Relaxed structures from a DFT study of SiMe3(OEt) adsorbed on amorphous SiO2 with 2.1 OSiMe3 and 2.1 OH per nm²

They can include metastable forms and reference structures, such as a clean host or a free molecule. Learned potentials proposed many of the starting structures, and made any amorphous part.

A slab (C14H50O61Si33), relaxed in r2SCAN+rVV10 with the first 34 atoms held:
158
Lattice="12.0481 0 0 -0.1842 12.0409 0 0 0 38" pbc="T T F"
H 6.495 8.504 5
H 1.397 2.37 5.221
H 5.891 4.253 5.189
H 11.44 11.547 5.236
O 0.269 11.591 5.618
O 0.771 2.226 5.933
O 8.161 3.645 6.092
H 10.633 4.226 6.212
Si 6.606 3.958 6.436
Si 6.571 8.685 6.449
Si 0.771 0.764 6.654
O 7.192 10.182 6.744
H 2.94 4.14 6.884
Si 9.444 3.98 7.027
O 5.941 2.668 7.147
O 7.549 7.546 7.092
O 5.076 8.57 7.086
O 2.237 0.405 7.21
O 6.488 5.182 7.481
O 9.145 0.083 7.704
O 11.695 0.874 7.784
O 9.067 5.368 7.81
O 3.884 10.753 7.875
O 9.703 2.679 7.951
Si 7.654 6.183 7.968
Si 7.948 10.878 8
Si 3.326 0.06 8.346
Si 10.2 1.178 8.301
Si 4.285 9.267 8.312
O 8.806 9.659 8.647
O 2.967 8.441 8.835
O 6.863 11.426 9.101
O 5.329 9.28 9.562
O 2.308 11.819 9.685
Si 3.015 4.297 8.329
O 3.017 5.894 8.452
O 4.471 1.165 8.662
Si 5.364 2.515 8.666
O 4.383 3.747 8.989
O 1.806 3.604 9.159
O 7.33 6.412 9.542
Si 2.846 7.018 9.567
O 6.534 2.629 9.799
O 10.331 1.084 9.906
Si 9.208 9.466 10.21
O 1.399 6.779 10.263
O 11.734 3.255 10.549
O 10.699 9.989 10.47
O 4.127 7.024 10.576
Si 1.299 3.313 10.673
O 9.007 7.954 10.716
Si 7.108 11.463 10.711
O 9.049 3.162 10.779
Si 10.459 2.344 10.93
Si 4.957 8.4 10.903
Si 7.606 2.44 11.001
Si 7.66 7.082 10.973
Si 2.004 0.293 11.133
O 7.904 0.857 11.09
O 8.203 10.361 11.088
O 1.972 1.927 11.22
O 0.318 11.821 11.338
O 6.399 7.992 11.48
O 1.681 4.578 11.651
Si 1.151 6.125 11.732
O 5.867 11.218 11.722
O 3.952 9.243 11.845
Si 11.415 10.606 11.779
O 7.926 6.062 12.197
O 11.688 6.165 12.325
O 0.254 9.37 12.332
O 2.742 11.62 12.267
O 10.737 1.825 12.424
O 7.13 2.822 12.51
O 1.942 7.182 12.7
O 10.351 11.246 12.832
Si 3.361 10.276 12.94
H 4.732 6.438 13.317
Si 1.153 8.475 13.336
Si 5.973 11.229 13.373
Si 10.299 0.69 13.491
H 3.67 5.096 13.729
O 6.219 0.725 13.843
Si 7.362 1.856 13.812
Si 8.22 6.486 13.757
O 9.72 7.102 13.813
O 8.769 1.068 13.87
Si 11.228 6.569 13.856
O 2.289 9.485 13.879
O 4.555 10.684 13.93
H 7.259 9.437 13.956
O 7.209 10.418 13.979
C 4.491 5.714 14.097
O 7.256 7.709 14.227
H 5.36 5.07 14.257
O 0.125 7.811 14.394
H 7.686 4.412 14.735
O 11.197 0.789 14.817
O 8.151 5.261 14.78
O 11.438 5.312 14.817
H 6.481 7.488 14.798
O 7.139 2.783 15.119
H 4.097 3.099 15.168
H 3.22 7.052 15.203
H 10.619 9.681 15.261
H 4.229 1.358 15.406
C 4.093 6.411 15.376
H 1.386 10.997 15.589
H 0.609 2.716 15.704
H 1.88 3.932 15.817
O 5.184 7.214 15.847
H 9.183 10.557 15.779
C 4.385 2.326 15.884
C 10.226 10.345 16.033
H 3.829 5.678 16.149
H 3.848 10.048 16.215
Si 11.209 11.916 16.196
C 0.976 3.554 16.301
H 1.718 0.509 16.416
Si 11.756 4.906 16.391
C 0.98 11.607 16.398
Si 6.143 2.529 16.453
H 6.922 9.62 16.45
H 6.819 0.153 16.64
H 9.702 3.558 16.613
H 3.705 2.397 16.736
H 1.346 6.714 16.838
H 6.132 4.952 16.934
H 2.731 8.906 16.962
H 10.229 9.794 16.978
C 3.706 9.389 17.072
C 10.16 4.373 17.177
H 9.452 5.205 17.174
Si 5.09 8.16 17.231
C 6.696 0.986 17.337
H 1.26 3.179 17.287
C 0.406 6.386 17.289
H 11.766 7.235 17.265
C 6.75 8.983 17.321
H 1.184 11.083 17.334
H 7.556 8.246 17.355
H 9.732 1.179 17.484
C 6.341 4.043 17.505
C 10.764 0.861 17.645
H 11.364 1.755 17.817
H 7.638 1.126 17.869
H 7.358 4.125 17.892
H 3.656 10.01 17.972
H 5.942 0.687 18.071
H 10.306 4.042 18.208
H 6.826 9.609 18.214
H 0.601 6.141 18.336
H 5.654 4.01 18.354
H 10.791 0.255 18.555
H 3.89 6.453 18.592
C 4.777 7.078 18.719
H 5.623 6.425 18.935
H 4.604 7.706 19.597

A slab (C14H50O61Si33), relaxed in r2SCAN+rVV10 with the first 34 atoms held:
158
Lattice="12.0481 0 0 -0.1842 12.0409 0 0 0 38" pbc="T T F"
H 6.495 8.504 5
H 1.397 2.37 5.221
H 5.891 4.253 5.189
H 11.44 11.547 5.236
O 0.269 11.591 5.618
O 0.771 2.226 5.933
O 8.161 3.645 6.092
H 10.633 4.226 6.212
Si 6.606 3.958 6.436
Si 6.571 8.685 6.449
Si 0.771 0.764 6.654
O 7.192 10.182 6.744
H 2.94 4.14 6.884
Si 9.444 3.98 7.027
O 5.941 2.668 7.147
O 7.549 7.546 7.092
O 5.076 8.57 7.086
O 2.237 0.405 7.21
O 6.488 5.182 7.481
O 9.145 0.083 7.704
O 11.695 0.874 7.784
O 9.067 5.368 7.81
O 3.884 10.753 7.875
O 9.703 2.679 7.951
Si 7.654 6.183 7.968
Si 7.948 10.878 8
Si 3.326 0.06 8.346
Si 10.2 1.178 8.301
Si 4.285 9.267 8.312
O 8.806 9.659 8.647
O 2.967 8.441 8.835
O 6.863 11.426 9.101
O 5.329 9.28 9.562
O 2.308 11.819 9.685
Si 3.015 4.297 8.329
O 3.015 5.894 8.453
O 4.471 1.165 8.662
Si 5.364 2.516 8.666
O 4.383 3.747 8.989
O 1.806 3.603 9.159
O 7.328 6.414 9.541
Si 2.845 7.018 9.568
O 6.533 2.629 9.802
O 10.329 1.083 9.906
Si 9.209 9.465 10.209
O 1.399 6.781 10.266
O 11.732 3.254 10.548
O 10.701 9.987 10.467
O 4.128 7.024 10.576
Si 1.298 3.313 10.672
O 9.007 7.953 10.717
Si 7.108 11.46 10.711
O 9.047 3.16 10.781
Si 10.458 2.343 10.93
Si 4.956 8.4 10.903
Si 7.605 2.438 11.004
Si 7.659 7.083 10.973
Si 2.003 0.293 11.133
O 7.9 0.855 11.094
O 8.206 10.362 11.088
O 1.972 1.927 11.22
O 0.317 11.822 11.336
O 6.398 7.993 11.482
O 1.679 4.578 11.65
Si 1.15 6.125 11.734
O 5.869 11.206 11.721
O 3.948 9.241 11.844
Si 11.415 10.605 11.776
O 7.925 6.058 12.191
O 11.687 6.164 12.326
O 0.256 9.369 12.328
O 2.74 11.62 12.267
O 10.737 1.823 12.424
O 7.131 2.818 12.515
O 1.94 7.18 12.704
O 10.351 11.245 12.829
Si 3.357 10.274 12.94
H 4.726 6.413 13.314
Si 1.15 8.475 13.336
Si 5.974 11.217 13.371
Si 10.303 0.688 13.491
H 3.659 5.073 13.72
O 6.226 0.712 13.838
Si 7.363 1.849 13.815
Si 8.22 6.469 13.754
O 9.716 7.094 13.816
O 8.774 1.067 13.878
Si 11.227 6.568 13.857
O 2.285 9.485 13.88
O 4.554 10.68 13.928
H 7.25 9.418 13.96
O 7.205 10.399 13.981
C 4.482 5.687 14.091
O 7.246 7.68 14.234
H 5.348 5.04 14.25
O 0.119 7.814 14.392
H 7.668 4.403 14.737
O 11.208 0.783 14.813
O 8.178 5.226 14.758
O 11.446 5.313 14.82
H 6.473 7.455 14.803
O 7.125 2.768 15.125
H 4.081 3.071 15.168
H 3.211 7.024 15.2
H 10.603 9.678 15.267
H 4.218 1.328 15.39
C 4.083 6.38 15.371
H 1.371 10.978 15.624
H 0.621 2.727 15.737
O 5.175 7.178 15.849
H 9.165 10.566 15.758
C 4.37 2.293 15.877
H 1.882 3.953 15.863
C 10.203 10.349 16.029
H 3.815 5.645 16.141
H 3.916 10.059 16.208
Si 11.193 11.915 16.199
C 0.973 3.571 16.336
Si 11.741 4.915 16.4
C 0.96 11.592 16.427
H 1.704 0.49 16.451
Si 6.127 2.491 16.452
H 6.97 9.528 16.495
H 6.784 0.108 16.613
H 9.69 3.56 16.593
H 3.688 2.353 16.728
H 1.308 6.74 16.868
H 2.75 8.938 16.91
H 6.11 4.908 16.958
H 10.188 9.804 16.977
C 3.734 9.393 17.053
C 10.14 4.372 17.167
H 9.428 5.2 17.166
Si 5.077 8.123 17.234
C 6.677 0.937 17.318
H 1.244 3.203 17.328
C 0.364 6.405 17.303
H 11.717 7.246 17.264
H 9.717 1.229 17.427
H 7.542 8.134 17.411
C 6.76 8.896 17.361
H 1.146 11.068 17.367
C 6.322 3.995 17.521
C 10.728 0.873 17.631
H 7.625 1.062 17.843
H 11.352 1.744 17.833
H 7.338 4.077 17.91
H 3.677 10.003 17.959
H 5.926 0.64 18.057
H 10.279 4.032 18.197
H 6.836 9.518 18.256
H 5.634 3.953 18.369
H 0.543 6.165 18.355
H 10.694 0.263 18.537
H 3.789 6.456 18.561
C 4.698 7.045 18.709
H 5.514 6.357 18.935
H 4.534 7.674 19.588

A slab (C14H50O61Si33), relaxed in r2SCAN+rVV10 with the first 34 atoms held:
158
Lattice="12.0481 0 0 -0.1842 12.0409 0 0 0 38" pbc="T T F"
H 6.495 8.504 5
H 1.397 2.37 5.221
H 5.891 4.253 5.189
H 11.44 11.547 5.236
O 0.269 11.591 5.618
O 0.771 2.226 5.933
O 8.161 3.645 6.092
H 10.633 4.226 6.212
Si 6.606 3.958 6.436
Si 6.571 8.685 6.449
Si 0.771 0.764 6.654
O 7.192 10.182 6.744
H 2.94 4.14 6.884
Si 9.444 3.98 7.027
O 5.941 2.668 7.147
O 7.549 7.546 7.092
O 5.076 8.57 7.086
O 2.237 0.405 7.21
O 6.488 5.182 7.481
O 9.145 0.083 7.704
O 11.695 0.874 7.784
O 9.067 5.368 7.81
O 3.884 10.753 7.875
O 9.703 2.679 7.951
Si 7.654 6.183 7.968
Si 7.948 10.878 8
Si 3.326 0.06 8.346
Si 10.2 1.178 8.301
Si 4.285 9.267 8.312
O 8.806 9.659 8.647
O 2.967 8.441 8.835
O 6.863 11.426 9.101
O 5.329 9.28 9.562
O 2.308 11.819 9.685
Si 3.014 4.296 8.33
O 3.02 5.893 8.449
O 4.473 1.163 8.662
Si 5.366 2.516 8.67
O 4.383 3.746 8.989
O 1.805 3.601 9.158
O 7.327 6.434 9.532
Si 2.85 7.016 9.567
O 6.528 2.623 9.815
O 10.332 1.091 9.907
Si 9.206 9.474 10.21
O 1.404 6.776 10.263
O 10.688 10.023 10.463
O 11.737 3.253 10.561
O 4.137 7.019 10.57
Si 1.305 3.316 10.677
O 9.01 7.968 10.726
Si 7.103 11.477 10.7
O 9.041 3.164 10.79
Si 10.455 2.35 10.934
Si 4.966 8.391 10.906
Si 7.602 2.44 11.021
Si 7.669 7.078 10.971
Si 2.017 0.295 11.14
O 7.915 0.856 11.09
O 8.191 10.366 11.101
O 1.982 1.928 11.219
O 0.328 11.83 11.37
O 6.41 7.988 11.495
O 1.694 4.58 11.647
Si 1.159 6.124 11.736
O 5.846 11.24 11.69
O 3.956 9.236 11.843
Si 11.414 10.614 11.779
O 7.961 6.017 12.139
O 11.699 6.151 12.33
O 0.237 9.366 12.317
O 2.773 11.623 12.262
O 10.72 1.825 12.43
O 7.126 2.788 12.538
O 1.937 7.2 12.693
O 10.323 11.239 12.829
Si 3.362 10.265 12.94
H 4.189 5.86 13.3
Si 1.139 8.482 13.333
Si 5.953 11.211 13.332
H 8.014 10.338 13.408
Si 10.301 0.694 13.499
Si 8.263 6.321 13.73
Si 7.353 1.83 13.847
O 9.722 7.039 13.815
O 7.155 10.238 13.839
O 6.222 0.68 13.851
O 8.754 1.01 13.878
Si 11.247 6.55 13.868
O 2.263 9.511 13.868
O 4.577 10.634 13.931
H 7.129 8.245 14.133
C 4.332 5.66 14.364
O 7.155 7.306 14.364
O 0.102 7.832 14.385
H 5.35 5.296 14.512
O 8.399 4.966 14.564
H 3.634 4.877 14.664
O 11.205 0.773 14.815
H 7.708 4.328 14.791
O 11.526 5.316 14.836
H 4.719 7.732 14.778
H 3.057 7.222 15.114
H 4.098 2.733 15.167
O 7.108 2.705 15.177
C 4.108 6.913 15.177
H 10.464 9.728 15.263
H 4.268 1.043 15.647
H 0.583 2.682 15.744
H 1.291 10.897 15.677
H 1.915 3.833 15.89
H 9.066 10.616 15.89
C 4.397 2.074 15.984
C 10.121 10.382 16.067
Si 11.153 11.927 16.226
C 0.98 3.501 16.347
H 6.34 9.281 16.264
Si 11.839 4.924 16.418
H 1.678 0.429 16.451
Si 6.145 2.395 16.533
O 4.434 6.666 16.541
H 3.343 9.616 16.521
C 0.904 11.55 16.46
H 6.958 0.052 16.691
H 9.706 3.713 16.665
H 3.708 2.248 16.815
H 1.573 6.588 16.849
H 10.166 9.805 16.996
H 5.849 4.783 17.09
H 7.201 8.013 17.128
C 10.219 4.499 17.224
H 9.561 5.371 17.23
H -0.015 7.279 17.202
C 6.385 8.733 17.208
H 1.223 3.116 17.341
C 0.591 6.373 17.276
C 6.793 0.874 17.393
H 9.735 1.379 17.355
H 1.08 11.051 17.416
C 3.406 9.177 17.521
C 10.694 0.934 17.621
C 6.289 3.912 17.583
Si 4.762 7.898 17.601
H 7.334 4.131 17.814
H 2.428 8.752 17.76
H 7.725 1.054 17.931
H 11.378 1.746 17.866
H 6.635 9.454 17.992
H 6.054 0.528 18.121
H 3.598 9.995 18.221
H 10.354 4.162 18.255
H 0.736 6.15 18.337
H 10.547 0.331 18.52
H 5.757 3.769 18.528
H 5.659 6.359 19.315
C 4.837 7.077 19.269
H 3.91 6.538 19.48
H 4.988 7.811 20.063

A slab (C9H36O60Si32), relaxed in r2SCAN+rVV10 with the first 34 atoms held:
137
Lattice="12.0481 0 0 -0.1842 12.0409 0 0 0 31" pbc="T T F"
H 6.495 8.504 5
H 1.397 2.37 5.221
H 5.891 4.253 5.189
H 11.44 11.547 5.236
O 0.269 11.591 5.618
O 0.771 2.226 5.933
O 8.161 3.645 6.092
H 10.633 4.226 6.212
Si 6.606 3.958 6.436
Si 6.571 8.685 6.449
Si 0.771 0.764 6.654
O 7.192 10.182 6.744
H 2.94 4.14 6.884
Si 9.444 3.98 7.027
O 5.941 2.668 7.147
O 7.549 7.546 7.092
O 5.076 8.57 7.086
O 2.237 0.405 7.21
O 6.488 5.182 7.481
O 9.145 0.083 7.704
O 11.695 0.874 7.784
O 9.067 5.368 7.81
O 3.884 10.753 7.875
O 9.703 2.679 7.951
Si 7.654 6.183 7.968
Si 7.948 10.878 8
Si 3.326 0.06 8.346
Si 10.2 1.178 8.301
Si 4.285 9.267 8.312
O 8.806 9.659 8.647
O 2.967 8.441 8.835
O 6.863 11.426 9.101
O 5.329 9.28 9.562
O 2.308 11.819 9.685
Si 3.013 4.292 8.327
O 3.012 5.889 8.441
O 4.471 1.165 8.661
Si 5.363 2.516 8.663
O 4.383 3.748 8.989
O 1.808 3.585 9.151
O 7.336 6.412 9.543
Si 2.841 7.013 9.556
O 6.541 2.634 9.784
O 10.331 1.084 9.908
O 1.389 6.771 10.242
Si 9.201 9.48 10.216
O 11.741 3.245 10.55
O 10.687 10.004 10.504
O 4.123 7.016 10.564
Si 1.307 3.3 10.668
O 9.005 7.966 10.723
Si 7.099 11.479 10.712
O 9.053 3.17 10.768
Si 10.459 2.345 10.931
Si 4.951 8.389 10.896
Si 7.607 2.455 10.99
Si 7.663 7.087 10.97
Si 2.007 0.279 11.141
O 7.901 0.871 11.092
O 8.183 10.365 11.091
O 1.974 1.914 11.222
O 0.324 11.806 11.37
O 6.39 7.975 11.482
O 1.698 4.572 11.63
Si 1.156 6.112 11.713
O 5.849 11.249 11.713
O 3.961 9.232 11.847
Si 11.392 10.617 11.824
O 7.947 6.074 12.197
O 11.693 6.129 12.312
O 2.749 11.602 12.27
O 10.719 1.841 12.434
O 0.191 9.371 12.418
O 7.114 2.869 12.483
O 1.937 7.184 12.668
Si 3.369 10.257 12.947
O 10.322 11.285 12.857
Si 1.144 8.449 13.353
Si 5.955 11.298 13.363
Si 10.25 0.729 13.514
O 6.15 0.802 13.812
Si 7.308 1.919 13.802
Si 8.204 6.511 13.753
O 8.722 1.14 13.869
Si 11.282 6.463 13.871
O 9.75 6.93 13.916
O 2.295 9.457 13.874
H 7.411 9.624 13.901
O 4.574 10.672 13.927
O 7.249 10.584 13.97
O 7.406 7.894 14.145
O 0.151 7.722 14.409
H 6.49 7.755 14.402
H 7.536 4.474 14.718
O 11.549 5.172 14.772
O 7.718 5.425 14.814
O 11.111 0.839 14.864
H 1.526 11.534 14.987
O 7.079 2.865 15.092
H 10.768 9.693 15.073
H 4.033 2.588 15.362
H 4.512 0.967 15.858
H 1.061 2.834 15.852
H 9.421 10.42 15.943
C 10.504 10.258 15.966
C 1.2 11.731 16.009
Si 11.399 11.883 16.113
C 4.512 2.015 16.16
H 9.986 2.933 16.224
H 2.02 4.265 16.243
H 1.864 0.615 16.335
Si 11.657 4.75 16.376
Si 6.221 2.648 16.528
C 1.131 3.694 16.523
H 9.238 4.491 16.595
H 1.578 10.919 16.634
H 5.559 5.021 16.727
C 10.094 3.848 16.81
H 10.728 9.627 16.831
H 7.379 0.515 16.997
H 3.888 2.113 17.053
H 0.641 6.88 17.131
C 6.112 4.311 17.346
H 10.931 6.946 17.255
C 11.802 6.302 17.399
H 1.281 3.323 17.54
H 7.094 4.743 17.545
C 7.176 1.432 17.558
C 11.13 0.624 17.739
H 10.05 0.727 17.857
H 11.584 1.608 17.861
H 8.131 1.859 17.868
H 10.063 3.58 17.869
H 5.584 4.214 18.299
H 6.62 1.154 18.457
H 11.863 6.06 18.463
H 11.308 12.028 18.552
